Relaxed crystal structures

CsSb5S8 (Cm), relaxed in r2SCAN+rVV10:
{"group": "Cm", "cell": {"a": 18.752, "b": 3.891, "c": 10.886, "beta": 104.71}, "sites": [["Cs", "2a", 0, 0, 0], ["Sb", "2a", 0.1341, 0, 0.4083], ["Sb", "2a", 0.1983, 0, 0.7975], ["Sb", "2a", 0.5104, 0, 0.5648], ["Sb", "2a", 0.7892, 0, 0.135], ["Sb", "2a", 0.8319, 0, 0.5281], ["S", "2a", 0.0616, 0, 0.7377], ["S", "2a", 0.2566, 0, 0.3601], ["S", "2a", 0.3498, 0, 0.0477], ["S", "2a", 0.4115, 0, 0.6816], ["S", "2a", 0.5872, 0, 0.2604], ["S", "2a", 0.6726, 0, -0.032], ["S", "2a", 0.6992, 0, 0.6303], ["S", "2a", 0.9308, 0, 0.4098]]}

CsAs5S8 (Cm), relaxed in r2SCAN+rVV10:
{"group": "Cm", "cell": {"a": 17.967, "b": 3.638, "c": 10.727, "beta": 105.74}, "sites": [["Cs", "2a", 0, 0, 0], ["As", "2a", 0.1364, 0, 0.4121], ["As", "2a", 0.1849, 0, 0.7826], ["As", "2a", 0.4954, 0, 0.5565], ["As", "2a", 0.7788, 0, 0.1045], ["As", "2a", 0.8245, 0, 0.5051], ["S", "2a", 0.0521, 0, 0.7227], ["S", "2a", 0.2465, 0, 0.3455], ["S", "2a", 0.3383, 0, 0.0235], ["S", "2a", 0.3993, 0, 0.6585], ["S", "2a", 0.5728, 0, 0.287], ["S", "2a", 0.6637, 0, -0.0356], ["S", "2a", 0.703, 0, 0.6438], ["S", "2a", 0.9193, 0, 0.4005]]}

RbSb5S8 (Cm), relaxed in r2SCAN+rVV10:
{"group": "Cm", "cell": {"a": 18.541, "b": 3.878, "c": 10.756, "beta": 104.25}, "sites": [["Rb", "2a", 0, 0, 0], ["Sb", "2a", 0.1282, 0, 0.3984], ["Sb", "2a", 0.1959, 0, 0.7955], ["Sb", "2a", 0.5076, 0, 0.5667], ["Sb", "2a", 0.7932, 0, 0.131], ["Sb", "2a", 0.8274, 0, 0.523], ["S", "2a", 0.0575, 0, 0.7425], ["S", "2a", 0.2524, 0, 0.3495], ["S", "2a", 0.3525, 0, 0.0362], ["S", "2a", 0.4049, 0, 0.6808], ["S", "2a", 0.5791, 0, 0.2502], ["S", "2a", 0.6728, 0, 0.9693], ["S", "2a", 0.6938, 0, 0.6239], ["S", "2a", 0.93, 0, 0.4074]]}

KBi5S8 (Cm), relaxed in r2SCAN+rVV10:
{"group": "Cm", "cell": {"a": 20.988, "b": 4.029, "c": 9.723, "beta": 104.37}, "sites": [["K", "2a", 0, 0, 0], ["Bi", "2a", 0.1237, 0, 0.4693], ["Bi", "2a", 0.1722, 0, 0.8645], ["Bi", "2a", 0.4697, 0, 0.5239], ["Bi", "2a", 0.7651, 0, 0.1845], ["Bi", "2a", 0.8179, 0, 0.5845], ["S", "2a", 0.0452, 0, 0.6779], ["S", "2a", 0.242, 0, 0.3868], ["S", "2a", 0.2998, 0, 0.0281], ["S", "2a", 0.3968, 0, 0.7312], ["S", "2a", 0.5485, 0, 0.318], ["S", "2a", 0.6342, 0, 0.0223], ["S", "2a", 0.6969, 0, 0.6724], ["S", "2a", 0.8887, 0, 0.3768]]}

TlIn5S8 (Cm), relaxed in r2SCAN+rVV10:
{"group": "Cm", "cell": {"a": 19.099, "b": 3.852, "c": 9.183, "beta": 103.18}, "sites": [["Tl", "2a", 0, 0, 0], ["In", "2a", 0.1206, 0, 0.4295], ["In", "2a", 0.1859, 0, 0.8516], ["In", "2a", 0.4732, 0, 0.5148], ["In", "2a", 0.7637, 0, 0.1766], ["In", "2a", 0.828, 0, 0.6034], ["S", "2a", 0.0578, 0, 0.6458], ["S", "2a", 0.2374, 0, 0.3625], ["S", "2a", 0.3081, 0, 0.0333], ["S", "2a", 0.4035, 0, 0.7316], ["S", "2a", 0.5446, 0, 0.3007], ["S", "2a", 0.6377, 0, 0.9949], ["S", "2a", 0.7099, 0, 0.6658], ["S", "2a", 0.8894, 0, 0.3863]]}

KIn5S8 (Cm), relaxed in r2SCAN+rVV10:
{"group": "Cm", "cell": {"a": 19.033, "b": 3.857, "c": 9.213, "beta": 103.46}, "sites": [["K", "2a", 0, 0, 0], ["In", "2a", 0.1329, 0, 0.4212], ["In", "2a", 0.1988, 0, 0.8469], ["In", "2a", 0.4865, 0, 0.5084], ["In", "2a", 0.7756, 0, 0.1702], ["In", "2a", 0.841, 0, 0.5977], ["S", "2a", 0.0714, 0, 0.6372], ["S", "2a", 0.2501, 0, 0.3564], ["S", "2a", 0.3224, 0, 0.0298], ["S", "2a", 0.4175, 0, 0.7257], ["S", "2a", 0.5563, 0, 0.2928], ["S", "2a", 0.6505, 0, 0.9872], ["S", "2a", 0.7233, 0, 0.6608], ["S", "2a", 0.9019, 0, 0.3814]]}
